Relaxed point defects in CdZnSi2P4 (I-4)

Each is one defect in a periodic cell, named by the atoms that it adds and removes. Nearby atoms may have rearranged, and its site needn't be the most stable one. Unless it was free, the lattice is the bulk crystal's, which may come from another functional.

Sb in place of one P atom (Cd6P23SbSi12Zn6, charge +4), relaxed in r2SCAN:
48
Lattice="2.7633 -8.29 -5.2562 2.7633 8.29 -5.2562 8.29 -2.7633 5.2562" pbc="T T T"
Zn 5.428 -2.854 -7.988
P 6.872 -1.365 -6.836
P 4.106 1.218 -6.797
P 4.22 -4.292 -6.568
Si 5.412 -0.162 -5.723
Cd 8.221 -2.757 -5.254
Si 11.058 -0.006 -5.239
Si 5.471 -5.494 -5.142
P 9.84 -1.375 -3.961
P 4.284 4.176 -3.978
P 4.281 -6.868 -3.87
P 12.242 -4.233 -3.922
P 6.761 -4.215 -3.838
P 4.625 -0.979 -3.747
Sb 6.52 0.952 -3.729
Si 5.527 -8.312 -2.685
Zn 2.757 -5.52 -2.667
Si 10.993 -2.822 -2.707
Zn 8.277 -5.534 -2.555
Si 5.614 -2.749 -2.584
Zn 2.722 0.067 -2.554
Si 11.051 2.753 -2.582
Zn 8.275 5.576 -2.584
Zn 8.551 -0.211 -2.431
Si 5.353 2.939 -2.435
P 6.954 -7.148 -1.368
P 4.056 -3.944 -1.423
P 1.469 -1.558 -1.381
P 7.008 3.972 -1.352
P 9.603 -9.501 -1.336
P 9.593 -3.953 -1.332
P 7.016 -1.565 -1.272
P 4.01 1.606 -1.274
P 9.58 1.564 -1.349
Cd 5.686 -5.398 -0.165
Cd 11.013 -5.492 0.006
Si 2.78 -2.749 0.012
Cd 11.015 -0.103 0
Cd 5.53 0.015 0.031
Cd 11.052 5.501 -0.003
Si 8.301 -2.782 0.117
Si 8.242 2.723 0.068
P 9.489 -6.955 1.39
P 4 -1.454 1.359
P 9.483 -1.421 1.445
P 7.042 1.433 1.434
P 7.046 -4.086 1.452
Si 8.262 0.019 2.706

Sb in place of one P atom (Cd6P23SbSi12Zn6, charge +1, atomic moments summing to 0.5 μB), relaxed in r2SCAN:
48
Lattice="2.7633 -8.29 -5.2562 2.7633 8.29 -5.2562 8.29 -2.7633 5.2562" pbc="T T T"
Zn 5.478 -2.804 -7.915
Zn 5.511 2.753 -7.892
P 6.835 -1.276 -6.709
P 4.165 1.185 -6.682
P 4.189 -4.323 -6.62
Si 5.437 -0.124 -5.401
Si 5.475 -5.525 -5.227
Cd 8.24 -2.736 -5.218
Cd 2.787 2.733 -5.244
Si 5.532 5.531 -5.242
P 4.293 -6.854 -3.871
P 6.716 -4.223 -3.875
P 12.272 -4.221 -3.896
P 4.286 -1.332 -3.898
P 9.876 -1.344 -3.919
Sb 6.833 1.349 -3.904
P 4.305 4.215 -3.898
Si 5.517 -8.305 -2.652
Zn 8.301 -5.533 -2.653
Si 5.522 -2.759 -2.65
Si 11.041 -2.802 -2.667
Zn 2.763 0.012 -2.634
Zn 8.514 -0.129 -2.467
Si 5.432 2.88 -2.461
P 9.623 -9.505 -1.372
P 7.004 -7.125 -1.422
P 4.058 -3.954 -1.394
P 9.593 -3.972 -1.388
P 1.466 -1.561 -1.374
P 6.968 -1.548 -1.367
P 4.031 1.569 -1.316
P 9.641 1.599 -1.338
P 6.983 4.025 -1.309
Cd 5.727 -5.387 -0.164
Si 8.307 -8.296 -0.018
Cd 11.017 -5.538 -0.005
Si 8.316 -2.749 0.003
Cd 0.008 -0.012 -0.006
Cd 5.523 0.009 0.01
Si 8.284 2.77 0.022
P 9.486 -6.981 1.374
P 7.118 -4.034 1.391
P 3.976 -1.449 1.369
P 9.508 -1.431 1.372
P 7.091 1.439 1.364
Si 8.314 -5.518 2.624
Zn 5.523 -2.744 2.636
Si 8.287 -0.003 2.628

Sb in place of one P atom (Cd12P47SbSi24Zn12), relaxed in r2SCAN:
96
Lattice="-8.29 -8.29 -5.2562 8.29 -8.29 -5.2562 5.5266 -5.5266 10.5125" pbc="T T T"
P 1.564 -15.119 -9.142
Zn -0.001 -13.818 -7.885
P 1.321 -17.845 -6.699
P 1.31 -12.22 -6.66
P -4.191 -12.262 -6.627
Cd 2.915 -13.678 -5.417
Cd 2.759 -19.328 -5.252
Si -0.002 -11.04 -5.252
Si 5.547 -11.034 -5.254
Cd -2.741 -13.824 -5.25
P 4.366 -17.932 -3.884
Sb 1.33 -15.255 -3.89
P -1.245 -12.315 -3.877
P 4.354 -12.336 -3.874
P -4.333 -9.724 -3.904
P 1.206 -9.735 -3.885
P 6.742 -9.714 -3.901
P 4.302 -6.856 -3.895
P -1.186 -6.844 -3.9
Zn 8.292 -11.082 -2.692
Zn -2.737 -5.515 -2.655
Si 5.537 -13.808 -2.62
Zn -2.786 -11.008 -2.627
Zn 2.763 -11.043 -2.626
Si -5.531 -8.287 -2.645
Si 0.007 -8.288 -2.628
Si 5.501 -8.294 -2.649
Zn 2.768 -5.516 -2.635
Zn 2.928 -16.708 -2.477
Si -0.074 -13.683 -2.519
P 4.086 -20.544 -1.366
P 6.988 -12.596 -1.388
P -1.435 -9.49 -1.359
P 4.084 -9.499 -1.364
P -4.039 -7.107 -1.421
P 1.457 -7.087 -1.381
P 6.943 -7.102 -1.413
P -1.439 -3.963 -1.366
P -1.467 -14.993 -1.335
P 4.123 -14.998 -1.319
P 1.449 -12.543 -1.31
Si 8.22 -8.4 -0.126
Cd 0.002 -16.566 -0.008
Cd 5.554 -16.588 0.036
Si 2.758 -13.807 0.017
Si 8.302 -13.792 -0.01
Cd 5.506 -11.087 -0.002
Si -2.754 -8.285 0.003
Si 2.772 -8.282 0.001
Cd -0.004 -5.545 -0.014
Si 2.77 -2.773 -0.009
Cd -0.006 -11.011 0.062
P 1.572 -4.107 1.339
P 3.964 -18.033 1.374
P 1.563 -15.139 1.372
P 7.105 -15.103 1.364
P -1.545 -12.519 1.391
P 3.954 -12.5 1.389
P 9.504 -12.491 1.373
P 1.573 -9.573 1.399
P 7.062 -9.639 1.354
P -1.562 -6.969 1.378
P 3.978 -6.967 1.37
Si 2.772 -16.578 2.629
Si 8.294 -16.55 2.615
Zn 0.021 -13.822 2.64
Zn 5.539 -13.799 2.623
Zn 11.05 -13.808 2.642
Si -2.733 -11.07 2.639
Si 2.773 -11.033 2.639
Si 8.299 -11.049 2.619
Zn 0.006 -8.266 2.645
Zn 5.547 -8.273 2.619
Si 2.779 -5.518 2.626
P 4.222 -15.369 3.872
P 9.738 -15.374 3.893
P 1.329 -12.245 3.891
P 6.854 -12.243 3.882
P 9.74 -9.87 3.918
P -1.305 -9.843 3.89
P 4.226 -9.832 3.888
P 1.332 -6.712 3.89
P 4.214 -4.306 3.89
Cd 2.774 -13.819 5.249
Cd 8.277 -13.82 5.242
Cd -2.746 -13.805 5.251
Si 11.05 -11.074 5.275
Si 0.01 -11.043 5.26
Si 5.54 -11.043 5.253
Cd 2.768 -8.283 5.256
Si 5.504 -5.519 5.285
P 1.206 -9.724 6.629
P 6.734 -9.724 6.626
P 4.308 -6.838 6.648
Si 5.528 -8.284 7.887
P 6.98 -7.089 9.142

Sb in place of one P atom (Cd12P47SbSi24Zn12, charge +2), relaxed in r2SCAN:
96
Lattice="-8.29 -8.29 -5.2562 8.29 -8.29 -5.2562 5.5266 -5.5266 10.5125" pbc="T T T"
P 1.557 -15.145 -9.195
Zn 0.017 -13.802 -7.971
P 1.356 -17.916 -6.838
P -4.198 -12.278 -6.668
P 1.283 -12.294 -6.625
Cd 2.921 -13.75 -5.419
Si -0.011 -11.056 -5.253
Si 5.496 -11.079 -5.291
P -4.302 -9.754 -3.965
P 4.374 -17.972 -3.918
P 4.306 -12.37 -3.858
P -1.274 -12.336 -3.905
P 6.697 -9.77 -3.934
P 1.2 -9.736 -3.902
P -1.206 -6.855 -3.92
P 4.25 -6.867 -3.948
Sb 1.016 -15.627 -3.741
Zn 8.269 -11.152 -2.776
Si -5.514 -8.319 -2.743
Si 5.448 -8.317 -2.743
Zn -2.774 -5.551 -2.665
Zn 2.745 -5.527 -2.655
Si 5.533 -13.813 -2.62
Zn -2.804 -11.026 -2.634
Zn 2.736 -11.045 -2.624
Si -0.007 -8.292 -2.647
Si -0.162 -13.689 -2.51
Zn 3.031 -16.781 -2.45
P 6.876 -7.063 -1.563
P 4.082 -20.572 -1.375
P 1.429 -12.593 -1.356
P 6.998 -12.593 -1.361
P -1.446 -9.5 -1.386
P 4.074 -9.476 -1.373
P -4.087 -7.168 -1.406
P 1.441 -7.093 -1.405
P -1.473 -3.994 -1.392
P -1.513 -15.008 -1.296
P 4.105 -15 -1.346
Si 8.201 -8.414 -0.491
Cd 5.466 -11.07 -0.062
Cd -0.003 -16.567 0.027
Cd 5.548 -16.597 -0.002
Si 2.75 -13.814 0.004
Si 8.305 -13.828 0.002
Cd 11.038 -11.055 -0.014
Cd -0.024 -11.038 0.024
Si -2.744 -8.307 0
Si 2.739 -8.28 -0.01
Cd -0.023 -5.558 -0.047
Cd 5.526 -5.543 -0.025
Si 2.767 -2.793 -0.048
Cd -0.005 -0.038 -0.025
P 3.966 -18.03 1.347
P 3.956 -6.963 1.339
P 1.573 -4.137 1.294
P 1.571 -15.133 1.376
P 7.087 -15.142 1.364
P -1.553 -12.532 1.375
P 3.966 -12.494 1.378
P 9.512 -12.505 1.363
P 1.551 -9.595 1.364
P -1.567 -6.968 1.371
P 7.404 -9.266 1.475
Si 2.777 -16.59 2.614
Si 8.28 -16.609 2.61
Zn -0.001 -13.84 2.627
Zn 5.542 -13.815 2.603
Si -2.735 -11.099 2.635
Si 2.752 -11.038 2.616
Si 8.378 -11.046 2.635
Zn -0.009 -8.287 2.619
Zn 5.47 -8.226 2.634
Si 2.759 -5.527 2.615
Zn 11.035 -13.836 2.652
P 6.837 -12.201 3.82
P 4.235 -15.388 3.852
P 9.698 -15.403 3.871
P 1.322 -12.262 3.861
P -1.314 -9.854 3.867
P 4.216 -9.837 3.852
P 1.315 -6.731 3.872
P 4.194 -4.319 3.873
P 9.775 -9.863 3.959
Cd 2.787 -13.823 5.198
Cd 8.225 -13.823 5.178
Si 0.005 -11.059 5.223
Si 5.523 -11.038 5.236
Cd 2.75 -8.301 5.239
Si 11.071 -11.105 5.281
Si 5.459 -5.516 5.304
P 1.196 -9.755 6.607
P 6.713 -9.733 6.615
P 4.274 -6.858 6.645
Si 5.501 -8.301 7.877
P 6.966 -7.112 9.119
